Relaxed structures from a DFT study of atomic O adsorbed on Ir(111) precovered with 1.2 (EtCp) per nm²

They can include metastable forms and reference structures, such as a clean host or a free molecule. Learned potentials proposed many of the starting structures, and made any amorphous part.

A slab (C14H18Ir150O), relaxed in rev-vdW-DF2 with the first 100 atoms held:
183
Lattice="13.643 0 0 -6.8215 11.8152 0 0 0 30" pbc="T T F"
Ir 1.364 0.788 6
Ir 4.093 0.788 6
Ir 6.821 0.788 6
Ir 9.55 0.788 6
Ir 12.279 0.788 6
Ir 0 3.151 6
Ir 2.729 3.151 6
Ir 5.457 3.151 6
Ir 8.186 3.151 6
Ir 10.914 3.151 6
Ir -1.364 5.514 6
Ir 1.364 5.514 6
Ir 4.093 5.514 6
Ir 6.822 5.514 6
Ir 9.55 5.514 6
Ir -2.729 7.877 6
Ir 0 7.877 6
Ir 2.729 7.877 6
Ir 5.457 7.877 6
Ir 8.186 7.877 6
Ir -4.093 10.24 6
Ir -1.364 10.24 6
Ir 1.364 10.24 6
Ir 4.093 10.24 6
Ir 6.822 10.24 6
Ir 0 0 8.228
Ir 2.729 0 8.228
Ir 5.457 0 8.228
Ir 8.186 0 8.228
Ir 10.914 0 8.228
Ir -1.364 2.363 8.228
Ir 1.364 2.363 8.228
Ir 4.093 2.363 8.228
Ir 6.822 2.363 8.228
Ir 9.55 2.363 8.228
Ir -2.729 4.726 8.228
Ir 0 4.726 8.228
Ir 2.729 4.726 8.228
Ir 5.457 4.726 8.228
Ir 8.186 4.726 8.228
Ir -4.093 7.089 8.228
Ir -1.364 7.089 8.228
Ir 1.364 7.089 8.228
Ir 4.093 7.089 8.228
Ir 6.821 7.089 8.228
Ir -5.457 9.452 8.228
Ir -2.729 9.452 8.228
Ir 0 9.452 8.228
Ir 2.729 9.452 8.228
Ir 5.457 9.452 8.228
Ir 0 1.575 10.456
Ir 2.729 1.575 10.456
Ir 5.457 1.575 10.456
Ir 8.186 1.575 10.456
Ir 10.914 1.575 10.456
Ir -1.364 3.938 10.456
Ir 1.364 3.938 10.456
Ir 4.093 3.938 10.456
Ir 6.822 3.938 10.456
Ir 9.55 3.938 10.456
Ir -2.729 6.301 10.456
Ir 0 6.301 10.456
Ir 2.729 6.301 10.456
Ir 5.457 6.301 10.456
Ir 8.186 6.301 10.456
Ir -4.093 8.665 10.456
Ir -1.364 8.665 10.456
Ir 1.364 8.665 10.456
Ir 4.093 8.665 10.456
Ir 6.821 8.665 10.456
Ir -5.457 11.027 10.456
Ir -2.729 11.027 10.456
Ir 0 11.027 10.456
Ir 2.729 11.027 10.456
Ir 5.457 11.027 10.456
Ir 1.364 0.788 12.684
Ir 4.093 0.788 12.684
Ir 6.821 0.788 12.684
Ir 9.55 0.788 12.684
Ir 12.279 0.788 12.684
Ir 0 3.151 12.684
Ir 2.729 3.151 12.684
Ir 5.457 3.151 12.684
Ir 8.186 3.151 12.684
Ir 10.914 3.151 12.684
Ir -1.364 5.514 12.684
Ir 1.364 5.514 12.684
Ir 4.093 5.514 12.684
Ir 6.822 5.514 12.684
Ir 9.55 5.514 12.684
Ir -2.729 7.877 12.684
Ir 0 7.877 12.684
Ir 2.729 7.877 12.684
Ir 5.457 7.877 12.684
Ir 8.186 7.877 12.684
Ir -4.093 10.24 12.684
Ir -1.364 10.24 12.684
Ir 1.364 10.24 12.684
Ir 4.093 10.24 12.684
Ir 6.822 10.24 12.684
Ir 0.004 0 14.919
Ir 5.454 0.015 14.916
Ir 8.185 0.01 14.906
Ir -1.343 2.352 14.922
Ir 1.356 2.354 14.905
Ir 4.101 2.356 14.915
Ir 6.816 2.364 14.918
Ir 9.541 2.358 14.902
Ir 0.003 4.717 14.886
Ir 2.736 4.738 14.916
Ir 5.471 4.714 14.907
Ir 8.167 4.714 14.913
Ir 10.913 4.72 14.895
Ir -1.363 7.09 14.888
Ir 1.369 7.09 14.884
Ir 4.094 7.09 14.891
Ir 6.82 7.09 14.895
Ir 9.547 7.087 14.892
Ir -5.457 9.471 14.915
Ir -2.729 9.458 14.889
Ir 0.014 9.452 14.913
Ir 2.734 9.456 14.89
Ir 5.451 9.454 14.921
Ir -4.103 11.814 14.905
Ir 4.103 11.814 14.902
Ir 2.733 1.581 17.046
Ir 4.058 3.97 17.049
Ir 10.895 1.59 17.053
Ir -1.364 3.962 17.077
Ir 1.363 3.969 17.073
Ir 9.578 3.961 17.054
Ir -2.725 6.309 17.08
Ir -0.04 6.281 17.074
Ir 5.492 6.3 17.072
Ir 8.196 6.322 17.076
Ir -4.073 8.647 17.078
Ir 6.809 8.628 17.055
Ir -1.354 8.653 17.072
Ir -2.729 10.999 17.067
Ir 0.006 10.98 17.058
Ir 5.431 11.021 17.146
Ir 2.729 11.059 17.074
Ir 8.209 1.573 17.161
Ir 2.719 6.269 17.151
Ir 1.332 8.678 17.152
Ir 4.109 8.67 17.153
Ir -0.02 1.607 17.316
Ir 5.439 1.555 17.254
Ir 6.836 3.964 17.312
Ir -5.433 11.006 17.256
O 2.715 7.872 18.434
C 7.671 1.854 19.199
C 5.963 11.297 19.193
C 12.991 0.968 19.349
C 0.765 1.231 19.338
C 6.301 1.257 19.256
C 5.322 2.309 19.302
C 7.467 3.341 19.35
C 6.05 3.607 19.335
C 7.332 10.699 19.253
C -5.33 11.748 19.307
H -1.234 3.806 19.535
H 8.033 6.17 19.51
H 6.134 0.251 19.643
H 10.99 1.701 19.606
H 9.471 4.074 19.584
H 7.501 9.692 19.636
H 4.325 2.207 19.735
H -4.336 11.634 19.742
H 8.434 1.399 19.844
H 1.215 2.122 19.78
H 5.596 4.497 19.773
H 5.193 10.84 19.829
C 11.966 1.754 20.134
C 8.499 4.128 20.121
C 8.168 5.578 20.438
C -1.335 3.199 20.457
H -0.389 3.286 21.012
H 7.243 5.67 21.026
H 8.987 6.045 21.004
H 11.817 1.192 21.079
H 8.659 3.574 21.068
H 11.515 3.658 21.066

A slab (C14H18Ir150O), relaxed in rev-vdW-DF2 with the first 100 atoms held:
183
Lattice="13.643 0 0 -6.8215 11.8152 0 0 0 30" pbc="T T F"
Ir 1.364 0.788 6
Ir 4.093 0.788 6
Ir 6.821 0.788 6
Ir 9.55 0.788 6
Ir 12.279 0.788 6
Ir 0 3.151 6
Ir 2.729 3.151 6
Ir 5.457 3.151 6
Ir 8.186 3.151 6
Ir 10.914 3.151 6
Ir -1.364 5.514 6
Ir 1.364 5.514 6
Ir 4.093 5.514 6
Ir 6.822 5.514 6
Ir 9.55 5.514 6
Ir -2.729 7.877 6
Ir 0 7.877 6
Ir 2.729 7.877 6
Ir 5.457 7.877 6
Ir 8.186 7.877 6
Ir -4.093 10.24 6
Ir -1.364 10.24 6
Ir 1.364 10.24 6
Ir 4.093 10.24 6
Ir 6.822 10.24 6
Ir 0 0 8.228
Ir 2.729 0 8.228
Ir 5.457 0 8.228
Ir 8.186 0 8.228
Ir 10.914 0 8.228
Ir -1.364 2.363 8.228
Ir 1.364 2.363 8.228
Ir 4.093 2.363 8.228
Ir 6.822 2.363 8.228
Ir 9.55 2.363 8.228
Ir -2.729 4.726 8.228
Ir 0 4.726 8.228
Ir 2.729 4.726 8.228
Ir 5.457 4.726 8.228
Ir 8.186 4.726 8.228
Ir -4.093 7.089 8.228
Ir -1.364 7.089 8.228
Ir 1.364 7.089 8.228
Ir 4.093 7.089 8.228
Ir 6.821 7.089 8.228
Ir -5.457 9.452 8.228
Ir -2.729 9.452 8.228
Ir 0 9.452 8.228
Ir 2.729 9.452 8.228
Ir 5.457 9.452 8.228
Ir 0 1.575 10.456
Ir 2.729 1.575 10.456
Ir 5.457 1.575 10.456
Ir 8.186 1.575 10.456
Ir 10.914 1.575 10.456
Ir -1.364 3.938 10.456
Ir 1.364 3.938 10.456
Ir 4.093 3.938 10.456
Ir 6.822 3.938 10.456
Ir 9.55 3.938 10.456
Ir -2.729 6.301 10.456
Ir 0 6.301 10.456
Ir 2.729 6.301 10.456
Ir 5.457 6.301 10.456
Ir 8.186 6.301 10.456
Ir -4.093 8.665 10.456
Ir -1.364 8.665 10.456
Ir 1.364 8.665 10.456
Ir 4.093 8.665 10.456
Ir 6.821 8.665 10.456
Ir -5.457 11.027 10.456
Ir -2.729 11.027 10.456
Ir 0 11.027 10.456
Ir 2.729 11.027 10.456
Ir 5.457 11.027 10.456
Ir 1.364 0.788 12.684
Ir 4.093 0.788 12.684
Ir 6.821 0.788 12.684
Ir 9.55 0.788 12.684
Ir 12.279 0.788 12.684
Ir 0 3.151 12.684
Ir 2.729 3.151 12.684
Ir 5.457 3.151 12.684
Ir 8.186 3.151 12.684
Ir 10.914 3.151 12.684
Ir -1.364 5.514 12.684
Ir 1.364 5.514 12.684
Ir 4.093 5.514 12.684
Ir 6.822 5.514 12.684
Ir 9.55 5.514 12.684
Ir -2.729 7.877 12.684
Ir 0 7.877 12.684
Ir 2.729 7.877 12.684
Ir 5.457 7.877 12.684
Ir 8.186 7.877 12.684
Ir -4.093 10.24 12.684
Ir -1.364 10.24 12.684
Ir 1.364 10.24 12.684
Ir 4.093 10.24 12.684
Ir 6.822 10.24 12.684
Ir 2.738 0.013 14.915
Ir 10.909 -0.001 14.893
Ir -1.368 2.368 14.89
Ir 1.368 2.365 14.886
Ir 4.1 2.363 14.891
Ir 6.829 2.367 14.906
Ir 9.553 2.378 14.914
Ir 0.01 4.724 14.91
Ir 2.731 4.726 14.889
Ir 5.459 4.714 14.922
Ir 8.188 4.729 14.918
Ir 10.902 4.722 14.91
Ir -1.372 7.101 14.922
Ir 1.36 7.099 14.901
Ir 4.096 7.087 14.895
Ir 6.845 7.077 14.922
Ir 9.547 7.08 14.904
Ir -5.449 9.448 14.891
Ir -2.712 9.444 14.915
Ir 2.716 9.449 14.898
Ir 5.457 9.449 14.892
Ir -0.005 9.456 14.914
Ir -6.819 11.812 14.89
Ir -1.348 11.805 14.916
Ir 1.348 11.813 14.919
Ir -0.036 1.546 17.076
Ir 2.722 1.546 17.147
Ir 5.481 1.572 17.074
Ir 8.193 1.558 17.061
Ir 10.935 1.563 17.075
Ir -1.334 3.916 17.067
Ir 4.106 3.948 17.149
Ir 6.792 3.935 17.145
Ir -2.722 6.312 17.055
Ir 0.004 6.253 17.056
Ir 2.737 6.339 17.074
Ir 5.417 6.313 17.053
Ir -4.117 8.677 17.069
Ir 1.391 8.652 17.149
Ir 4.105 8.67 17.071
Ir 6.818 8.695 17.076
Ir -5.46 11.037 17.075
Ir 2.769 11.039 17.058
Ir 5.459 11.023 17.085
Ir -2.769 11.055 17.053
Ir 1.326 3.953 17.157
Ir 9.568 3.915 17.263
Ir 8.172 6.335 17.294
Ir -1.377 8.649 17.267
Ir 0.01 11.046 17.272
O 2.713 3.151 18.431
C 7.312 4.232 19.195
C 0.916 8.92 19.213
C 8.677 3.63 19.265
C 9.666 4.673 19.31
C 7.525 5.719 19.32
C 8.945 5.974 19.324
C -0.478 8.358 19.26
C -1.445 9.422 19.313
C 0.704 10.408 19.265
C -0.699 10.713 19.317
H 5.517 6.427 19.64
H 8.843 2.623 19.653
H 10.66 4.558 19.744
H -0.657 7.357 19.658
H 1.481 11.064 19.664
H 6.533 3.786 19.826
H 9.386 6.866 19.774
H -2.437 9.337 19.759
H -1.121 11.615 19.762
H 6.773 7.639 19.912
H 2.038 7.253 19.974
H 2.92 8.78 19.977
C 6.531 6.575 20.065
C 1.933 8.332 20.183
C 6.513 6.24 21.563
H 6.22 5.196 21.741
C 1.544 8.553 21.651
H 0.576 8.085 21.885
H 1.467 9.624 21.889
H 7.505 6.397 22.014
H 5.795 6.886 22.088
H 2.298 8.114 22.321

A slab (C14H18Ir150O), relaxed in rev-vdW-DF2 with the first 100 atoms held:
183
Lattice="13.643 0 0 -6.8215 11.8152 0 0 0 30" pbc="T T F"
Ir 1.364 0.788 6
Ir 4.093 0.788 6
Ir 6.821 0.788 6
Ir 9.55 0.788 6
Ir 12.279 0.788 6
Ir 0 3.151 6
Ir 2.729 3.151 6
Ir 5.457 3.151 6
Ir 8.186 3.151 6
Ir 10.914 3.151 6
Ir -1.364 5.514 6
Ir 1.364 5.514 6
Ir 4.093 5.514 6
Ir 6.822 5.514 6
Ir 9.55 5.514 6
Ir -2.729 7.877 6
Ir 0 7.877 6
Ir 2.729 7.877 6
Ir 5.457 7.877 6
Ir 8.186 7.877 6
Ir -4.093 10.24 6
Ir -1.364 10.24 6
Ir 1.364 10.24 6
Ir 4.093 10.24 6
Ir 6.822 10.24 6
Ir 0 0 8.228
Ir 2.729 0 8.228
Ir 5.457 0 8.228
Ir 8.186 0 8.228
Ir 10.914 0 8.228
Ir -1.364 2.363 8.228
Ir 1.364 2.363 8.228
Ir 4.093 2.363 8.228
Ir 6.822 2.363 8.228
Ir 9.55 2.363 8.228
Ir -2.729 4.726 8.228
Ir 0 4.726 8.228
Ir 2.729 4.726 8.228
Ir 5.457 4.726 8.228
Ir 8.186 4.726 8.228
Ir -4.093 7.089 8.228
Ir -1.364 7.089 8.228
Ir 1.364 7.089 8.228
Ir 4.093 7.089 8.228
Ir 6.821 7.089 8.228
Ir -5.457 9.452 8.228
Ir -2.729 9.452 8.228
Ir 0 9.452 8.228
Ir 2.729 9.452 8.228
Ir 5.457 9.452 8.228
Ir 0 1.575 10.456
Ir 2.729 1.575 10.456
Ir 5.457 1.575 10.456
Ir 8.186 1.575 10.456
Ir 10.914 1.575 10.456
Ir -1.364 3.938 10.456
Ir 1.364 3.938 10.456
Ir 4.093 3.938 10.456
Ir 6.822 3.938 10.456
Ir 9.55 3.938 10.456
Ir -2.729 6.301 10.456
Ir 0 6.301 10.456
Ir 2.729 6.301 10.456
Ir 5.457 6.301 10.456
Ir 8.186 6.301 10.456
Ir -4.093 8.665 10.456
Ir -1.364 8.665 10.456
Ir 1.364 8.665 10.456
Ir 4.093 8.665 10.456
Ir 6.821 8.665 10.456
Ir -5.457 11.027 10.456
Ir -2.729 11.027 10.456
Ir 0 11.027 10.456
Ir 2.729 11.027 10.456
Ir 5.457 11.027 10.456
Ir 1.364 0.788 12.684
Ir 4.093 0.788 12.684
Ir 6.821 0.788 12.684
Ir 9.55 0.788 12.684
Ir 12.279 0.788 12.684
Ir 0 3.151 12.684
Ir 2.729 3.151 12.684
Ir 5.457 3.151 12.684
Ir 8.186 3.151 12.684
Ir 10.914 3.151 12.684
Ir -1.364 5.514 12.684
Ir 1.364 5.514 12.684
Ir 4.093 5.514 12.684
Ir 6.822 5.514 12.684
Ir 9.55 5.514 12.684
Ir -2.729 7.877 12.684
Ir 0 7.877 12.684
Ir 2.729 7.877 12.684
Ir 5.457 7.877 12.684
Ir 8.186 7.877 12.684
Ir -4.093 10.24 12.684
Ir -1.364 10.24 12.684
Ir 1.364 10.24 12.684
Ir 4.093 10.24 12.684
Ir 6.822 10.24 12.684
Ir 0.004 0.001 14.894
Ir 5.463 0.002 14.919
Ir 10.91 0.006 14.899
Ir -1.368 2.376 14.902
Ir 1.365 2.362 14.894
Ir 4.111 2.357 14.916
Ir 6.816 2.353 14.908
Ir 9.541 2.378 14.921
Ir -2.731 4.728 14.914
Ir -0.012 4.725 14.898
Ir 2.727 4.723 14.893
Ir 5.464 4.734 14.906
Ir 8.2 4.716 14.91
Ir -4.075 7.082 14.913
Ir -1.383 7.087 14.915
Ir 1.358 7.091 14.898
Ir 4.096 7.089 14.884
Ir 6.826 7.087 14.894
Ir 2.737 9.448 14.902
Ir 8.181 9.442 14.908
Ir -2.723 9.457 14.904
Ir 0.001 9.475 14.921
Ir 5.46 9.452 14.886
Ir -4.08 11.81 14.906
Ir 1.348 11.809 14.907
Ir 8.186 6.303 17.05
Ir 10.913 1.538 17.061
Ir 0.011 1.568 17.076
Ir 2.691 1.593 17.056
Ir 8.203 1.573 17.059
Ir 1.372 3.932 17.073
Ir 4.092 3.97 17.073
Ir 6.796 3.965 17.061
Ir 0.029 6.318 17.057
Ir 2.69 6.278 17.079
Ir 5.45 6.27 17.149
Ir -1.362 8.647 17.064
Ir -4.117 8.681 17.068
Ir 1.4 8.657 17.068
Ir 4.068 8.68 17.15
Ir 6.849 8.688 17.148
Ir -5.475 11.018 17.076
Ir 2.755 11.003 17.066
Ir 5.459 11.073 17.08
Ir -1.333 3.919 17.162
Ir -2.744 11.014 17.152
Ir 5.444 1.598 17.253
Ir 9.535 3.916 17.262
Ir -2.718 6.322 17.273
Ir 0.007 11.001 17.318
O 5.457 7.879 18.425
C 10.411 3.641 19.25
C -1.832 4.196 19.227
C -2.245 11.336 19.198
C 6.905 0.044 19.342
C 4.747 1.004 19.257
C 6.147 1.325 19.307
C 9.448 4.708 19.304
C -2.041 5.686 19.272
C -3.445 5.995 19.312
C -0.858 10.768 19.354
H 1.085 3.963 19.479
H 1.306 8.852 19.525
H 3.961 1.657 19.64
H -1.237 8.672 19.581
H 6.55 2.243 19.736
H 10.229 2.644 19.66
H 8.454 4.626 19.746
H -1.272 6.343 19.68
H -3.866 6.899 19.754
H -3.029 10.9 19.832
H 1.081 11.802 19.78
H -0.85 2.494 20.083
C -0.698 9.479 20.125
C -0.911 3.579 20.278
C 0.493 4.159 20.396
C 0.721 9.038 20.447
H 0.492 5.249 20.549
H 0.717 8.101 21.024
H 1.263 9.796 21.034
H -1.262 9.619 21.07
H 1.03 3.697 21.237
H -1.422 3.692 21.256

A slab (C14H18Ir150O), relaxed in rev-vdW-DF2 with the first 100 atoms held:
183
Lattice="13.643 0 0 -6.8215 11.8152 0 0 0 30" pbc="T T F"
Ir 1.364 0.788 6
Ir 4.093 0.788 6
Ir 6.821 0.788 6
Ir 9.55 0.788 6
Ir 12.279 0.788 6
Ir 0 3.151 6
Ir 2.729 3.151 6
Ir 5.457 3.151 6
Ir 8.186 3.151 6
Ir 10.914 3.151 6
Ir -1.364 5.514 6
Ir 1.364 5.514 6
Ir 4.093 5.514 6
Ir 6.822 5.514 6
Ir 9.55 5.514 6
Ir -2.729 7.877 6
Ir 0 7.877 6
Ir 2.729 7.877 6
Ir 5.457 7.877 6
Ir 8.186 7.877 6
Ir -4.093 10.24 6
Ir -1.364 10.24 6
Ir 1.364 10.24 6
Ir 4.093 10.24 6
Ir 6.822 10.24 6
Ir 0 0 8.228
Ir 2.729 0 8.228
Ir 5.457 0 8.228
Ir 8.186 0 8.228
Ir 10.914 0 8.228
Ir -1.364 2.363 8.228
Ir 1.364 2.363 8.228
Ir 4.093 2.363 8.228
Ir 6.822 2.363 8.228
Ir 9.55 2.363 8.228
Ir -2.729 4.726 8.228
Ir 0 4.726 8.228
Ir 2.729 4.726 8.228
Ir 5.457 4.726 8.228
Ir 8.186 4.726 8.228
Ir -4.093 7.089 8.228
Ir -1.364 7.089 8.228
Ir 1.364 7.089 8.228
Ir 4.093 7.089 8.228
Ir 6.821 7.089 8.228
Ir -5.457 9.452 8.228
Ir -2.729 9.452 8.228
Ir 0 9.452 8.228
Ir 2.729 9.452 8.228
Ir 5.457 9.452 8.228
Ir 0 1.575 10.456
Ir 2.729 1.575 10.456
Ir 5.457 1.575 10.456
Ir 8.186 1.575 10.456
Ir 10.914 1.575 10.456
Ir -1.364 3.938 10.456
Ir 1.364 3.938 10.456
Ir 4.093 3.938 10.456
Ir 6.822 3.938 10.456
Ir 9.55 3.938 10.456
Ir -2.729 6.301 10.456
Ir 0 6.301 10.456
Ir 2.729 6.301 10.456
Ir 5.457 6.301 10.456
Ir 8.186 6.301 10.456
Ir -4.093 8.665 10.456
Ir -1.364 8.665 10.456
Ir 1.364 8.665 10.456
Ir 4.093 8.665 10.456
Ir 6.821 8.665 10.456
Ir -5.457 11.027 10.456
Ir -2.729 11.027 10.456
Ir 0 11.027 10.456
Ir 2.729 11.027 10.456
Ir 5.457 11.027 10.456
Ir 1.364 0.788 12.684
Ir 4.093 0.788 12.684
Ir 6.821 0.788 12.684
Ir 9.55 0.788 12.684
Ir 12.279 0.788 12.684
Ir 0 3.151 12.684
Ir 2.729 3.151 12.684
Ir 5.457 3.151 12.684
Ir 8.186 3.151 12.684
Ir 10.914 3.151 12.684
Ir -1.364 5.514 12.684
Ir 1.364 5.514 12.684
Ir 4.093 5.514 12.684
Ir 6.822 5.514 12.684
Ir 9.55 5.514 12.684
Ir -2.729 7.877 12.684
Ir 0 7.877 12.684
Ir 2.729 7.877 12.684
Ir 5.457 7.877 12.684
Ir 8.186 7.877 12.684
Ir -4.093 10.24 12.684
Ir -1.364 10.24 12.684
Ir 1.364 10.24 12.684
Ir 4.093 10.24 12.684
Ir 6.822 10.24 12.684
Ir 5.461 0.01 14.908
Ir 8.189 0.018 14.919
Ir -1.357 2.353 14.906
Ir 1.363 2.356 14.905
Ir 4.1 2.361 14.908
Ir 6.827 2.362 14.917
Ir 9.538 2.353 14.912
Ir 0.005 4.718 14.889
Ir 2.736 4.738 14.912
Ir 5.474 4.714 14.914
Ir 8.175 4.712 14.903
Ir 10.911 4.72 14.896
Ir -1.363 7.091 14.891
Ir 1.369 7.089 14.888
Ir 4.094 7.089 14.89
Ir 6.822 7.09 14.898
Ir 9.548 7.089 14.893
Ir -5.463 9.472 14.912
Ir -2.729 9.457 14.892
Ir 0.014 9.451 14.913
Ir 2.734 9.456 14.89
Ir 5.451 9.464 14.93
Ir -4.103 11.806 14.914
Ir 4.104 11.807 14.915
Ir 6.822 11.811 14.915
Ir 2.751 1.585 17.056
Ir 10.905 1.589 17.053
Ir -1.365 3.95 17.074
Ir 1.366 3.959 17.077
Ir 4.056 3.966 17.057
Ir 9.588 3.962 17.051
Ir -2.73 6.305 17.083
Ir -0.043 6.275 17.074
Ir 5.493 6.298 17.075
Ir 8.196 6.325 17.073
Ir -4.07 8.646 17.076
Ir 6.812 8.624 17.05
Ir -1.356 8.655 17.074
Ir 4.093 8.654 17.129
Ir -2.722 11.009 17.075
Ir 0.003 10.978 17.063
Ir 2.728 11.046 17.074
Ir 0.003 1.612 17.154
Ir 5.436 1.564 17.155
Ir 2.717 6.272 17.153
Ir 1.329 8.667 17.152
Ir 8.194 1.556 17.276
Ir 6.814 3.961 17.263
Ir -5.422 11.024 17.265
Ir 5.433 11.018 17.262
O 2.711 7.869 18.445
C 0.023 1.052 19.217
C 5.916 1.849 19.219
C 1.195 0.108 19.26
C 12.474 0.139 19.262
C 7.309 1.285 19.269
C 8.275 2.349 19.316
C 6.13 3.338 19.262
C 7.533 3.64 19.311
C -6.083 10.562 19.307
C 6.071 10.58 19.31
H 7.49 0.285 19.671
H 2.153 0.431 19.669
H 11.519 0.487 19.662
H 5.356 4 19.659
H 7.955 4.547 19.747
H -5.518 9.737 19.745
H 9.268 2.265 19.76
H 5.486 9.774 19.754
H 4.757 0.208 19.987
H 3.93 1.774 20.01
H 0.923 2.848 19.98
H -0.838 2.857 20.006
C 4.9 1.282 20.2
C 0.042 2.218 20.195
C 5.311 1.483 21.665
C 0.063 1.758 21.659
H 6.261 0.974 21.887
H 12.823 1.147 21.901
H 0.957 1.153 21.877
H 5.437 2.55 21.902
H 4.547 1.076 22.343
H 0.069 2.624 22.336

A slab (C14H18Ir150), relaxed in rev-vdW-DF2 with the first 100 atoms held:
182
Lattice="13.643 0 0 -6.8215 11.8152 0 0 0 30" pbc="T T F"
Ir 1.364 0.788 6
Ir 4.093 0.788 6
Ir 6.821 0.788 6
Ir 9.55 0.788 6
Ir 12.279 0.788 6
Ir 0 3.151 6
Ir 2.729 3.151 6
Ir 5.457 3.151 6
Ir 8.186 3.151 6
Ir 10.914 3.151 6
Ir -1.364 5.514 6
Ir 1.364 5.514 6
Ir 4.093 5.514 6
Ir 6.822 5.514 6
Ir 9.55 5.514 6
Ir -2.729 7.877 6
Ir 0 7.877 6
Ir 2.729 7.877 6
Ir 5.457 7.877 6
Ir 8.186 7.877 6
Ir -4.093 10.24 6
Ir -1.364 10.24 6
Ir 1.364 10.24 6
Ir 4.093 10.24 6
Ir 6.822 10.24 6
Ir 0 0 8.228
Ir 2.729 0 8.228
Ir 5.457 0 8.228
Ir 8.186 0 8.228
Ir 10.914 0 8.228
Ir -1.364 2.363 8.228
Ir 1.364 2.363 8.228
Ir 4.093 2.363 8.228
Ir 6.822 2.363 8.228
Ir 9.55 2.363 8.228
Ir -2.729 4.726 8.228
Ir 0 4.726 8.228
Ir 2.729 4.726 8.228
Ir 5.457 4.726 8.228
Ir 8.186 4.726 8.228
Ir -4.093 7.089 8.228
Ir -1.364 7.089 8.228
Ir 1.364 7.089 8.228
Ir 4.093 7.089 8.228
Ir 6.821 7.089 8.228
Ir -5.457 9.452 8.228
Ir -2.729 9.452 8.228
Ir 0 9.452 8.228
Ir 2.729 9.452 8.228
Ir 5.457 9.452 8.228
Ir 0 1.575 10.456
Ir 2.729 1.575 10.456
Ir 5.457 1.575 10.456
Ir 8.186 1.575 10.456
Ir 10.914 1.575 10.456
Ir -1.364 3.938 10.456
Ir 1.364 3.938 10.456
Ir 4.093 3.938 10.456
Ir 6.822 3.938 10.456
Ir 9.55 3.938 10.456
Ir -2.729 6.301 10.456
Ir 0 6.301 10.456
Ir 2.729 6.301 10.456
Ir 5.457 6.301 10.456
Ir 8.186 6.301 10.456
Ir -4.093 8.665 10.456
Ir -1.364 8.665 10.456
Ir 1.364 8.665 10.456
Ir 4.093 8.665 10.456
Ir 6.821 8.665 10.456
Ir -5.457 11.027 10.456
Ir -2.729 11.027 10.456
Ir 0 11.027 10.456
Ir 2.729 11.027 10.456
Ir 5.457 11.027 10.456
Ir 1.364 0.788 12.684
Ir 4.093 0.788 12.684
Ir 6.821 0.788 12.684
Ir 9.55 0.788 12.684
Ir 12.279 0.788 12.684
Ir 0 3.151 12.684
Ir 2.729 3.151 12.684
Ir 5.457 3.151 12.684
Ir 8.186 3.151 12.684
Ir 10.914 3.151 12.684
Ir -1.364 5.514 12.684
Ir 1.364 5.514 12.684
Ir 4.093 5.514 12.684
Ir 6.822 5.514 12.684
Ir 9.55 5.514 12.684
Ir -2.729 7.877 12.684
Ir 0 7.877 12.684
Ir 2.729 7.877 12.684
Ir 5.457 7.877 12.684
Ir 8.186 7.877 12.684
Ir -4.093 10.24 12.684
Ir -1.364 10.24 12.684
Ir 1.364 10.24 12.684
Ir 4.093 10.24 12.684
Ir 6.822 10.24 12.684
Ir 0.004 0.001 14.922
Ir 2.718 -0.001 14.91
Ir 5.454 0.016 14.918
Ir 8.186 0.012 14.909
Ir 10.923 0 14.904
Ir -1.343 2.352 14.924
Ir 1.355 2.351 14.908
Ir 4.103 2.355 14.917
Ir 6.818 2.364 14.92
Ir 9.542 2.358 14.906
Ir 0.002 4.718 14.887
Ir 2.735 4.72 14.902
Ir 5.474 4.715 14.907
Ir 8.168 4.713 14.916
Ir 10.912 4.72 14.899
Ir -1.363 7.088 14.889
Ir 1.368 7.09 14.89
Ir 4.097 7.088 14.898
Ir 6.821 7.088 14.898
Ir 9.547 7.086 14.896
Ir -5.455 9.47 14.917
Ir -2.731 9.457 14.891
Ir 0.001 9.46 14.899
Ir 2.734 9.457 14.894
Ir 5.463 9.462 14.907
Ir 2.733 1.59 17.049
Ir 10.895 1.585 17.055
Ir -1.359 3.969 17.076
Ir 1.363 3.969 17.075
Ir 4.062 3.967 17.053
Ir 9.58 3.961 17.058
Ir -2.718 6.309 17.081
Ir 0.002 6.307 17.077
Ir 2.723 6.307 17.081
Ir 5.451 6.32 17.075
Ir 8.192 6.32 17.079
Ir -4.073 8.649 17.078
Ir 6.819 8.627 17.06
Ir -1.361 8.653 17.078
Ir 1.364 8.66 17.078
Ir 4.079 8.653 17.085
Ir -2.723 10.994 17.07
Ir 0.003 10.982 17.064
Ir 2.725 11.011 17.075
Ir 8.212 1.569 17.16
Ir 5.428 11.02 17.156
Ir -0.018 1.608 17.318
Ir 5.436 1.552 17.254
Ir 6.836 3.968 17.308
Ir -5.441 11.001 17.258
C 7.671 1.85 19.197
C 5.961 11.307 19.198
C 0.774 1.232 19.337
C 6.301 1.257 19.256
C 5.324 2.31 19.302
C 7.471 3.337 19.348
C 6.055 3.607 19.334
C 7.325 10.701 19.258
C -5.329 11.744 19.308
C 12.997 0.978 19.35
H -1.213 3.82 19.532
H 8.037 6.165 19.513
H 6.132 0.251 19.643
H 11.001 1.72 19.614
H 9.477 4.068 19.584
H 7.488 9.693 19.643
H 4.328 2.21 19.736
H -4.335 11.624 19.74
H 8.435 1.393 19.842
H 1.231 2.12 19.778
H 5.603 4.499 19.77
H 5.188 10.857 19.835
C 11.98 1.77 20.138
C 8.504 4.122 20.12
C 8.175 5.572 20.44
C -1.313 3.216 20.456
H -0.364 3.298 21.007
H 7.251 5.663 21.031
H 8.996 6.037 21.004
H 11.832 1.213 21.085
H 8.661 3.566 21.067
H -2.101 3.68 21.067
